Relaxed structures: P6222 NbSi2(10-10) on Pm-3m CoAl(110)

3 cells of NbSi2(10-10) on 8 of CoAl(110), with [1-21-3] along [1-10]; the film is strained by −1.1% and −3.9% in the plane and +1.0% along its normal. The learned potential PET-MAD placed the film on the substrate, for up to three pairs of terminations. DFT then relaxed up to 6 Å on each side of the interface, with the rest of the substrate held and the rest of the film rigid, and the same atoms of each slab alone.

The interface (48 Al, 48 Co, 27 Nb and 54 Si atoms), relaxed in r2SCAN+rVV10:
177
Lattice="0 7.9663 0 -11.266 0 0 0 0 38.4" pbc="T T F"
Al -9.857 0.005 7.577
Al -7.041 0.005 7.577
Al -4.224 0.005 7.577
Al -1.408 0.005 7.577
Al -9.857 3.988 7.577
Al -7.041 3.988 7.577
Al -4.224 3.988 7.577
Al -1.408 3.988 7.577
Co -8.449 1.994 7.735
Co -5.632 1.994 7.735
Co -2.816 1.994 7.735
Co 0.001 1.994 7.735
Co -8.449 5.978 7.735
Co -5.632 5.978 7.735
Co -2.816 5.978 7.735
Co 0.001 5.978 7.735
Al -9.858 1.991 9.626
Al -7.041 1.991 9.626
Al -4.225 1.991 9.626
Al -1.408 1.991 9.626
Al -9.858 5.974 9.626
Al -7.041 5.974 9.626
Al -4.225 5.974 9.626
Al -1.408 5.974 9.626
Co -8.449 -0.001 9.672
Co -5.633 -0.001 9.672
Co -2.816 -0.001 9.672
Co 0 -0.001 9.672
Co -8.449 3.982 9.672
Co -5.633 3.982 9.672
Co -2.816 3.982 9.672
Co 0 3.982 9.672
Al -9.858 0 11.62
Al -7.042 0 11.62
Al -4.225 0 11.62
Al -1.409 0 11.62
Co -8.449 1.992 11.63
Co -5.633 1.992 11.63
Co -2.816 1.992 11.63
Co 0 1.992 11.63
Al -9.858 3.983 11.62
Al -7.042 3.983 11.62
Al -4.225 3.983 11.62
Al -1.409 3.983 11.62
Co -8.449 5.975 11.63
Co -5.633 5.975 11.63
Co -2.816 5.975 11.63
Co 0 5.975 11.63
Co -8.45 0 13.593
Co -2.817 0 13.626
Co -0.008 0.006 13.623
Al -9.862 1.994 13.592
Al -7.038 1.984 13.6
Al -4.224 1.993 13.619
Al -1.412 2.002 13.616
Co -11.263 3.992 13.633
Co -8.45 3.983 13.625
Co -5.635 3.975 13.632
Co -2.816 3.983 13.636
Al -9.861 5.983 13.6
Al -7.037 5.973 13.592
Al -4.221 5.964 13.615
Al -1.409 5.974 13.62
Co -5.625 7.961 13.622
Co -8.466 1.962 15.535
Co -8.433 6.007 15.534
Al -9.834 0.017 15.612
Al -1.421 0.016 15.62
Co -11.258 2.027 15.585
Co -5.644 1.978 15.602
Co -2.815 2.008 15.624
Al -9.81 4.013 15.648
Al -7.087 3.955 15.647
Co -5.641 5.94 15.585
Co -11.254 5.991 15.604
Co -2.82 5.957 15.624
Al -4.215 7.949 15.617
Al -7.066 7.952 15.61
Al -4.24 3.955 15.655
Al -1.392 4.012 15.655
Co -0.018 0.057 17.533
Al -7.09 1.94 17.498
Al -9.892 2.1 17.518
Al -7.009 5.866 17.514
Al -9.803 6.033 17.5
Co -5.619 7.912 17.53
Al -4.228 1.906 17.625
Al -1.385 2.087 17.569
Al -4.254 5.873 17.572
Al -1.404 6.062 17.623
Co -5.71 3.828 17.72
Co -11.184 4.141 17.714
Co -2.829 7.957 17.685
Co -8.446 0.007 17.843
Co -2.811 3.983 17.779
Co -8.439 3.996 19.096
Si -0.662 0.752 19.512
Si -8.668 1.683 19.547
Si -4.333 3.686 19.471
Si -1.277 4.298 19.469
Si -8.21 6.307 19.546
Si -4.931 7.255 19.501
Si -6.543 2.764 19.883
Si -10.336 5.227 19.89
Si -2.798 0.017 20.046
Nb -6.883 0.291 20.669
Nb -2.452 2.43 20.712
Nb -10.676 2.867 20.678
Nb -6.195 5.127 20.674
Nb -3.152 5.566 20.705
Nb -9.989 7.699 20.672
Si -4.668 1.337 21.426
Si -0.938 6.658 21.427
Si -8.435 3.997 21.467
Si -8.8 1.583 22.142
Si -4.316 3.749 22.137
Si -1.289 4.247 22.138
Si -8.07 6.409 22.141
Si -0.558 1.076 22.165
Si -5.047 6.918 22.16
Nb -2.804 0.014 22.843
Nb -6.558 2.683 22.802
Nb -10.313 5.311 22.804
Si -6.837 0.222 23.448
Si -2.523 2.479 23.45
Si -10.603 2.86 23.441
Si -6.267 5.135 23.44
Si -3.084 5.516 23.447
Si -10.035 7.772 23.45
Si -4.68 1.346 24.134
Si -8.435 3.997 24.142
Si -0.927 6.649 24.134
Nb -0.604 1.132 24.891
Nb -8.757 1.552 24.89
Nb -4.359 3.788 24.891
Nb -1.247 4.207 24.89
Nb -8.114 6.443 24.891
Nb -5.002 6.862 24.89
Si -2.803 0.014 25.652
Si -6.558 2.669 25.652
Si -10.313 5.325 25.652
Si -6.915 0.258 26.327
Si -2.444 2.423 26.332
Si -10.671 2.913 26.327
Si -6.199 5.078 26.332
Si -3.16 5.569 26.327
Si -9.954 7.734 26.332
Nb -4.681 1.343 26.954
Nb -8.436 3.998 26.954
Nb -0.926 6.654 26.954
Si -8.715 1.548 27.644
Si -1.204 4.203 27.644
Si -4.96 6.859 27.644
Si -0.64 1.132 27.652
Si -4.395 3.788 27.652
Si -8.15 6.443 27.652
Si -2.803 0.015 28.278
Si -6.559 2.671 28.278
Si -10.314 5.326 28.278
Nb -6.895 0.233 29.043
Nb -2.46 2.452 29.047
Nb -10.651 2.888 29.043
Nb -6.215 5.107 29.047
Nb -3.14 5.543 29.043
Nb -9.971 7.763 29.047
Si -4.68 1.343 29.821
Si -8.435 3.999 29.821
Si -0.924 6.654 29.821
Si -0.616 1.152 30.578
Si -8.73 1.543 30.556
Si -4.371 3.807 30.578
Si -1.22 4.198 30.556
Si -8.127 6.463 30.578
Si -4.975 6.853 30.556
Nb -2.799 0.022 30.94
Nb -6.554 2.678 30.94
Nb -10.309 5.333 30.94

The strained slab of P6222 NbSi2(10-10) alone (27 Nb and 54 Si atoms), relaxed in r2SCAN+rVV10:
81
Lattice="0 7.9663 0 -11.266 0 0 0 0 25.6" pbc="T T F"
Si -0.66 0.842 7.045
Si -8.704 1.848 7.046
Si -4.416 3.498 7.045
Si -1.193 4.503 7.047
Si -8.171 6.153 7.045
Si -4.948 7.159 7.046
Si -2.804 0.017 7.638
Si -6.559 2.672 7.638
Si -10.314 5.327 7.638
Nb -6.93 0.231 8.281
Nb -2.435 2.458 8.281
Nb -10.685 2.886 8.281
Nb -6.19 5.114 8.281
Nb -3.174 5.541 8.281
Nb -9.946 7.769 8.281
Si -4.682 1.344 8.948
Si -8.437 4 8.948
Si -0.927 6.655 8.948
Si -0.571 1.073 9.693
Si -8.794 1.615 9.693
Si -4.326 3.729 9.693
Si -1.283 4.271 9.694
Si -8.081 6.384 9.693
Si -5.039 6.926 9.693
Nb -2.804 0.016 10.399
Nb -6.56 2.672 10.399
Nb -10.315 5.327 10.399
Si -6.843 0.208 11
Si -2.521 2.48 11.001
Si -10.598 2.863 11
Si -6.277 5.136 11.001
Si -3.087 5.519 11
Si -10.032 7.791 11.001
Si -4.682 1.344 11.706
Si -8.438 4 11.706
Si -0.927 6.655 11.706
Nb -0.605 1.135 12.465
Nb -8.759 1.554 12.464
Nb -4.36 3.79 12.465
Nb -1.248 4.209 12.464
Nb -8.116 6.445 12.465
Nb -5.003 6.864 12.464
Si -2.804 0.016 13.226
Si -6.559 2.671 13.226
Si -10.315 5.327 13.226
Si -6.916 0.26 13.901
Si -2.445 2.425 13.906
Si -10.672 2.915 13.901
Si -6.2 5.08 13.906
Si -3.161 5.571 13.901
Si -9.956 7.736 13.906
Nb -4.682 1.345 14.528
Nb -8.438 4 14.528
Nb -0.927 6.656 14.528
Si -0.641 1.134 15.226
Si -8.716 1.55 15.218
Si -4.396 3.79 15.226
Si -1.205 4.205 15.218
Si -8.152 6.445 15.226
Si -4.961 6.861 15.218
Si -2.805 0.017 15.852
Si -6.56 2.673 15.852
Si -10.315 5.328 15.852
Nb -6.896 0.235 16.616
Nb -2.461 2.454 16.621
Nb -10.652 2.89 16.616
Nb -6.216 5.109 16.621
Nb -3.141 5.545 16.616
Nb -9.972 7.765 16.621
Si -4.681 1.345 17.395
Si -8.436 4.001 17.395
Si -0.926 6.656 17.395
Si -8.732 1.545 18.13
Si -1.221 4.2 18.13
Si -4.976 6.856 18.13
Si -0.617 1.154 18.152
Si -4.372 3.809 18.152
Si -8.128 6.465 18.152
Nb -2.8 0.025 18.514
Nb -6.555 2.68 18.514
Nb -10.311 5.335 18.514

The interface (48 Al, 48 Co, 27 Nb and 54 Si atoms), relaxed in r2SCAN+rVV10:
177
Lattice="0 7.9663 0 -11.266 0 0 0 0 38.4" pbc="T T F"
Al -9.857 0.005 7.479
Al -7.041 0.005 7.479
Al -4.224 0.005 7.479
Al -1.408 0.005 7.479
Al -9.857 3.988 7.479
Al -7.041 3.988 7.479
Al -4.224 3.988 7.479
Al -1.408 3.988 7.479
Co -8.449 1.994 7.637
Co -5.632 1.994 7.637
Co -2.816 1.994 7.637
Co 0.001 1.994 7.637
Co -8.449 5.978 7.637
Co -5.632 5.978 7.637
Co -2.816 5.978 7.637
Co 0.001 5.978 7.637
Al -9.858 1.991 9.528
Al -7.041 1.991 9.528
Al -4.225 1.991 9.528
Al -1.408 1.991 9.528
Al -9.858 5.974 9.528
Al -7.041 5.974 9.528
Al -4.225 5.974 9.528
Al -1.408 5.974 9.528
Co -8.449 -0.001 9.574
Co -5.633 -0.001 9.574
Co -2.816 -0.001 9.574
Co 0 -0.001 9.574
Co -8.449 3.982 9.574
Co -5.633 3.982 9.574
Co -2.816 3.982 9.574
Co 0 3.982 9.574
Al -9.858 0 11.522
Al -7.042 0 11.522
Al -4.225 0 11.522
Al -1.409 0 11.522
Co -8.449 1.992 11.531
Co -5.633 1.992 11.531
Co -2.816 1.992 11.531
Co 0 1.992 11.531
Al -9.858 3.983 11.522
Al -7.042 3.983 11.522
Al -4.225 3.983 11.522
Al -1.409 3.983 11.522
Co -8.449 5.975 11.531
Co -5.633 5.975 11.531
Co -2.816 5.975 11.531
Co 0 5.975 11.531
Co -0.002 0.003 13.515
Al -9.84 2 13.504
Al -7.04 1.994 13.535
Al -4.234 1.991 13.534
Al -1.412 1.996 13.505
Co -11.263 3.981 13.503
Co -8.443 3.978 13.543
Co -2.829 3.977 13.538
Al -9.857 5.962 13.49
Al -7.04 5.956 13.511
Al -4.227 5.96 13.519
Al -1.415 5.966 13.495
Co -8.443 7.962 13.508
Co -5.621 7.96 13.517
Co -2.821 7.96 13.528
Co -5.636 3.971 13.551
Co -11.241 2.024 15.438
Co -0.003 5.951 15.422
Al -9.886 0.013 15.486
Co -8.447 1.965 15.539
Co -2.818 1.976 15.509
Al -1.398 3.975 15.519
Co -5.639 5.929 15.498
Co -8.472 5.975 15.468
Co -2.81 5.968 15.506
Al -6.987 7.953 15.46
Al -4.226 7.955 15.537
Al -1.374 7.964 15.527
Co -5.641 1.984 15.574
Al -7.08 3.946 15.606
Al -9.849 3.975 15.574
Al -4.228 3.958 15.588
Al -1.295 1.907 17.357
Al -7.14 5.933 17.434
Al -1.346 6.035 17.387
Al -9.956 6.154 17.386
Co -8.342 7.933 17.351
Al -9.928 1.832 17.508
Al -4.185 5.903 17.486
Co -5.596 7.867 17.522
Co -2.856 0.026 17.556
Al -4.243 2.044 17.596
Co -2.698 3.929 17.582
Co -5.73 3.977 17.645
Co -0.012 4.009 17.579
Al -7.047 1.925 17.696
Co -8.637 3.924 17.784
Co -0.413 0.084 18.808
Si -4.42 0.193 19.438
Si -1.425 4.516 19.484
Si -10.04 4.958 19.488
Si -2.244 7.013 19.477
Nb -9.221 7.889 19.489
Nb -2.304 2 19.746
Nb -5.822 5.935 19.745
Si -9.009 2.592 19.831
Si -6.097 3.309 19.907
Si -11.16 1.422 20.612
Si -3.913 4.14 20.694
Si -7.678 6.81 21.182
Nb -0.522 6.898 21.427
Nb -7.27 1.342 21.501
Nb -11.137 3.836 21.544
Nb -8.043 4.331 21.547
Nb -4.34 1.77 21.617
Nb -3.651 6.579 21.568
Si -9.565 0.114 22.285
Si -2.078 2.765 22.376
Si -5.836 5.46 22.39
Si -2.404 0.385 22.927
Si -9.208 2.516 22.943
Si -1.716 5.181 22.925
Si -9.952 5.677 22.948
Si -6.192 3.096 23.001
Si -5.487 7.863 22.974
Nb -0.177 1.439 23.626
Nb -3.94 4.122 23.65
Nb -7.711 6.767 23.735
Si -0.486 6.945 24.24
Si -7.412 1.282 24.262
Si -4.214 1.649 24.3
Si -11.177 3.912 24.267
Si -8.005 4.296 24.275
Si -3.67 6.594 24.28
Si -9.594 0.133 24.998
Si -2.057 2.781 24.996
Si -5.815 5.441 25.014
Nb -2.39 0.339 25.73
Nb -9.258 2.575 25.73
Nb -6.146 2.995 25.73
Nb -1.747 5.231 25.73
Nb -9.901 5.65 25.73
Nb -5.503 7.886 25.73
Si -0.191 1.456 26.512
Si -3.947 4.112 26.512
Si -7.702 6.767 26.512
Si -7.362 1.204 27.159
Si -4.283 1.707 27.154
Si -11.117 3.86 27.159
Si -8.038 4.363 27.154
Si -3.606 6.515 27.159
Si -0.528 7.018 27.154
Nb -9.58 0.13 27.8
Nb -2.069 2.786 27.8
Nb -5.824 5.441 27.8
Si -2.318 0.303 28.441
Si -9.323 2.61 28.445
Si -6.073 2.958 28.441
Si -1.813 5.265 28.445
Si -9.828 5.614 28.441
Si -5.568 7.92 28.445
Si -0.191 1.457 29.281
Si -3.946 4.113 29.281
Si -7.701 6.768 29.281
Nb -7.401 1.299 29.872
Nb -4.236 1.613 29.87
Nb -11.156 3.955 29.872
Nb -7.992 4.269 29.87
Nb -3.646 6.61 29.872
Nb -0.481 6.924 29.87
Si -9.577 0.132 30.595
Si -2.066 2.788 30.595
Si -5.822 5.443 30.595
Si -2.098 0.458 31.103
Si -9.533 2.464 31.105
Si -5.853 3.114 31.103
Si -2.023 5.119 31.105
Si -9.608 5.769 31.103
Si -5.778 7.774 31.105

The strained slab of P6222 NbSi2(10-10) alone (27 Nb and 54 Si atoms), relaxed in r2SCAN+rVV10:
81
Lattice="0 7.9663 0 -11.266 0 0 0 0 25.6" pbc="T T F"
Nb -9.564 0.025 7.073
Nb -2.053 2.681 7.074
Nb -5.809 5.336 7.074
Si -2.368 0.289 7.526
Si -9.25 2.417 7.522
Si -6.123 2.944 7.526
Si -1.74 5.073 7.522
Si -9.879 5.6 7.526
Si -5.495 7.729 7.522
Si -0.177 1.351 8.211
Si -3.932 4.006 8.211
Si -7.687 6.662 8.211
Nb -7.373 1.132 8.958
Nb -4.247 1.571 8.957
Nb -11.128 3.787 8.958
Nb -8.002 4.226 8.957
Nb -3.618 6.443 8.958
Nb -0.492 6.881 8.957
Si -9.565 0.023 9.749
Si -2.054 2.679 9.749
Si -5.81 5.334 9.749
Si -2.402 0.273 10.367
Si -9.217 2.43 10.367
Si -6.157 2.928 10.367
Si -1.707 5.086 10.367
Si -9.913 5.583 10.367
Si -5.462 7.741 10.367
Nb -0.176 1.351 11.069
Nb -3.932 4.007 11.069
Nb -7.687 6.662 11.069
Si -7.4 1.169 11.691
Si -4.218 1.533 11.69
Si -11.155 3.824 11.691
Si -7.974 4.189 11.69
Si -3.644 6.479 11.691
Si -0.463 6.844 11.69
Si -9.564 0.024 12.404
Si -2.054 2.679 12.404
Si -5.809 5.334 12.404
Nb -2.375 0.233 13.139
Nb -9.243 2.469 13.14
Nb -6.13 2.888 13.139
Nb -1.732 5.125 13.14
Nb -9.886 5.544 13.139
Nb -5.487 7.78 13.14
Si -0.176 1.35 13.921
Si -3.931 4.006 13.921
Si -7.687 6.661 13.921
Si -7.346 1.098 14.568
Si -4.268 1.601 14.564
Si -11.102 3.754 14.568
Si -8.023 4.257 14.564
Si -3.591 6.409 14.568
Si -0.512 6.912 14.564
Nb -9.565 0.024 15.209
Nb -2.054 2.679 15.209
Nb -5.809 5.335 15.209
Si -2.302 0.197 15.85
Si -6.058 2.852 15.85
Si -9.813 5.508 15.85
Si -9.308 2.503 15.854
Si -1.798 5.159 15.854
Si -5.553 7.814 15.854
Si -0.175 1.351 16.69
Si -3.931 4.006 16.69
Si -7.686 6.662 16.69
Nb -7.386 1.193 17.281
Nb -4.221 1.507 17.279
Nb -11.141 3.849 17.281
Nb -7.976 4.162 17.279
Nb -3.63 6.504 17.281
Nb -0.466 6.818 17.279
Si -9.562 0.026 18.004
Si -2.051 2.681 18.004
Si -5.806 5.337 18.004
Si -2.082 0.352 18.513
Si -9.518 2.357 18.514
Si -5.838 3.007 18.513
Si -2.007 5.013 18.514
Si -9.593 5.663 18.513
Si -5.763 7.668 18.514

The interface (48 Al, 48 Co, 27 Nb and 54 Si atoms), relaxed in r2SCAN+rVV10:
177
Lattice="0 7.9663 0 -11.266 0 0 0 0 38.4" pbc="T T F"
Al -9.857 0.005 7.47
Al -7.041 0.005 7.47
Al -4.224 0.005 7.47
Al -1.408 0.005 7.47
Al -9.857 3.988 7.47
Al -7.041 3.988 7.47
Al -4.224 3.988 7.47
Al -1.408 3.988 7.47
Co -8.449 1.994 7.628
Co -5.632 1.994 7.628
Co -2.816 1.994 7.628
Co 0.001 1.994 7.628
Co -8.449 5.978 7.628
Co -5.632 5.978 7.628
Co -2.816 5.978 7.628
Co 0.001 5.978 7.628
Al -9.858 1.991 9.519
Al -7.041 1.991 9.519
Al -4.225 1.991 9.519
Al -1.408 1.991 9.519
Al -9.858 5.974 9.519
Al -7.041 5.974 9.519
Al -4.225 5.974 9.519
Al -1.408 5.974 9.519
Co -8.449 -0.001 9.566
Co -5.633 -0.001 9.566
Co -2.816 -0.001 9.566
Co 0 -0.001 9.566
Co -8.449 3.982 9.566
Co -5.633 3.982 9.566
Co -2.816 3.982 9.566
Co 0 3.982 9.566
Al -9.858 0 11.513
Al -7.042 0 11.513
Al -4.225 0 11.513
Al -1.409 0 11.513
Co -8.449 1.992 11.523
Co -5.633 1.992 11.523
Co -2.816 1.992 11.523
Co 0 1.992 11.523
Al -9.858 3.983 11.513
Al -7.042 3.983 11.513
Al -4.225 3.983 11.513
Al -1.409 3.983 11.513
Co -8.449 5.975 11.523
Co -5.633 5.975 11.523
Co -2.816 5.975 11.523
Co 0 5.975 11.523
Co -2.815 0 13.499
Al -9.857 1.992 13.496
Al -7.035 1.987 13.502
Al -4.22 1.996 13.502
Al -1.421 2 13.486
Co -8.445 3.978 13.523
Co -5.636 3.981 13.518
Co -2.818 3.988 13.521
Co 0 3.98 13.529
Al -9.847 5.963 13.505
Al -7.033 5.967 13.519
Al -4.228 5.971 13.513
Al -1.407 5.967 13.502
Co -11.263 7.964 13.5
Co -8.438 7.956 13.509
Co -5.63 7.962 13.511
Al -4.204 0 15.478
Co -8.446 1.973 15.466
Co -5.615 1.983 15.483
Co -2.812 2.009 15.499
Co -0.052 1.993 15.455
Al -9.857 3.979 15.535
Al -7.054 3.969 15.532
Al -4.23 3.993 15.505
Al -1.408 3.994 15.541
Co -11.252 5.957 15.487
Co -8.428 5.955 15.531
Co -5.626 5.969 15.533
Co -2.806 5.982 15.503
Al -9.828 7.944 15.465
Al -7.03 7.948 15.524
Al -1.401 7.963 15.46
Al -9.993 2 17.284
Co -2.752 0.061 17.438
Co -11.237 7.929 17.388
Co -8.474 0.078 17.531
Al -6.971 1.956 17.467
Al -4.239 1.993 17.539
Al -1.445 2.017 17.548
Co -5.632 3.968 17.487
Co -2.865 4.005 17.534
Al -9.818 5.908 17.465
Al -1.383 6.001 17.47
Co -5.558 7.964 17.454
Co -8.445 3.857 17.584
Al -7.008 5.916 17.629
Al -4.164 6.056 17.592
Co -0.061 3.945 17.755
Si -1.176 -0.001 19.183
Si -8.864 1.81 19.311
Si -4.524 4.165 19.346
Si -1.748 4.451 19.392
Si -8.632 6.978 19.483
Si -5.85 7.511 19.512
Nb -3.485 0.46 19.915
Nb -10.953 5.926 19.932
Nb -6.959 3.288 19.99
Si -11.045 3.31 20.301
Si -6.859 5.657 20.716
Si -3.682 6.054 20.682
Si -10.603 0.294 20.794
Si -3.071 2.836 20.754
Si -7.328 0.862 20.894
Si -9.015 4.525 21.172
Si -5.207 1.865 21.33
Si -1.578 7.151 21.367
Nb -1.14 1.655 22.022
Nb -9.323 2.09 22.005
Nb -4.888 4.293 22.044
Nb -1.784 4.707 22.025
Nb -8.675 6.949 22.1
Nb -5.556 7.383 22.108
Si -3.349 0.54 22.829
Si -7.111 3.197 22.803
Si -10.879 5.831 22.798
Si -10.519 0.308 23.516
Si -7.475 0.78 23.538
Si -2.984 2.947 23.511
Si -11.222 3.417 23.484
Si -6.756 5.598 23.525
Si -3.703 6.07 23.513
Nb -8.994 4.517 24.119
Nb -5.232 1.865 24.15
Nb -1.479 7.168 24.158
Si -1.199 1.667 24.831
Si -9.261 2.052 24.826
Si -4.955 4.322 24.831
Si -1.75 4.708 24.826
Si -8.71 6.977 24.831
Si -5.506 7.363 24.826
Si -3.355 0.533 25.5
Si -7.111 3.189 25.5
Si -10.866 5.844 25.5
Nb -10.542 0.329 26.243
Nb -7.431 0.737 26.244
Nb -3.031 2.984 26.243
Nb -11.186 3.392 26.244
Nb -6.787 5.639 26.243
Nb -3.676 6.048 26.244
Si -5.232 1.859 27.032
Si -8.987 4.515 27.032
Si -1.476 7.17 27.032
Si -1.11 1.629 27.717
Si -9.349 2.089 27.713
Si -4.865 4.285 27.717
Si -1.838 4.744 27.713
Si -8.621 6.94 27.717
Si -5.593 7.399 27.713
Nb -3.354 0.534 28.278
Nb -7.109 3.19 28.278
Nb -10.864 5.845 28.278
Si -10.609 0.311 29.071
Si -7.363 0.752 29.064
Si -3.098 2.966 29.071
Si -11.119 3.408 29.064
Si -6.854 5.622 29.071
Si -3.608 6.063 29.064
Si -5.231 1.863 29.655
Si -8.986 4.518 29.655
Si -1.476 7.174 29.655
Nb -1.18 1.696 30.38
Nb -9.281 2.028 30.377
Nb -4.935 4.351 30.38
Nb -1.771 4.683 30.377
Nb -8.691 7.007 30.38
Nb -5.526 7.339 30.377
Si -3.35 0.526 31.052
Si -7.105 3.182 31.052
Si -10.861 5.837 31.052

The strained slab of P6222 NbSi2(10-10) alone (27 Nb and 54 Si atoms), relaxed in r2SCAN+rVV10:
81
Lattice="0 7.9663 0 -11.266 0 0 0 0 25.6" pbc="T T F"
Si -1.629 2.178 6.761
Si -5.384 4.833 6.761
Si -9.14 7.489 6.76
Si -9.219 2.005 6.983
Si -1.708 4.66 6.984
Si -5.463 7.315 6.984
Nb -3.324 0.506 7.737
Nb -7.08 3.161 7.737
Nb -10.835 5.817 7.737
Si -7.361 0.609 8.1
Si -11.117 3.265 8.1
Si -3.606 5.92 8.1
Si -10.614 0.266 8.485
Si -3.103 2.921 8.485
Si -6.859 5.577 8.485
Si -5.23 1.825 8.94
Si -8.986 4.48 8.941
Si -1.475 7.136 8.94
Nb -1.148 1.649 9.728
Nb -9.28 2.038 9.747
Nb -4.903 4.304 9.728
Nb -1.769 4.694 9.747
Nb -8.659 6.959 9.728
Nb -5.524 7.349 9.747
Si -3.335 0.507 10.485
Si -7.09 3.163 10.485
Si -10.845 5.818 10.485
Si -10.495 0.276 11.202
Si -7.439 0.742 11.172
Si -2.984 2.932 11.202
Si -11.194 3.398 11.172
Si -6.739 5.587 11.202
Si -3.684 6.053 11.172
Nb -5.212 1.834 11.812
Nb -8.967 4.489 11.812
Nb -1.456 7.144 11.812
Si -1.178 1.644 12.506
Si -9.24 2.03 12.502
Si -4.934 4.299 12.506
Si -1.729 4.685 12.502
Si -8.689 6.955 12.506
Si -5.485 7.341 12.502
Si -3.334 0.511 13.176
Si -7.09 3.166 13.176
Si -10.845 5.822 13.176
Nb -10.521 0.306 13.919
Nb -7.41 0.714 13.919
Nb -3.01 2.961 13.919
Nb -11.165 3.37 13.919
Nb -6.765 5.617 13.919
Nb -3.654 6.025 13.919
Si -5.211 1.837 14.707
Si -8.966 4.492 14.707
Si -1.455 7.148 14.707
Si -1.089 1.607 15.393
Si -9.327 2.066 15.389
Si -4.844 4.262 15.393
Si -1.817 4.721 15.389
Si -8.6 6.918 15.393
Si -5.572 7.377 15.389
Nb -3.332 0.512 15.954
Nb -7.088 3.167 15.954
Nb -10.843 5.823 15.954
Si -10.588 0.288 16.746
Si -7.342 0.73 16.74
Si -3.077 2.944 16.746
Si -11.098 3.385 16.74
Si -6.833 5.599 16.746
Si -3.587 6.041 16.74
Si -5.21 1.84 17.33
Si -8.965 4.496 17.33
Si -1.454 7.151 17.33
Nb -1.159 1.673 18.056
Nb -9.26 2.005 18.053
Nb -4.914 4.329 18.056
Nb -1.75 4.661 18.053
Nb -8.669 6.984 18.056
Nb -5.505 7.316 18.053
Si -3.329 0.504 18.727
Si -7.084 3.159 18.727
Si -10.839 5.815 18.727
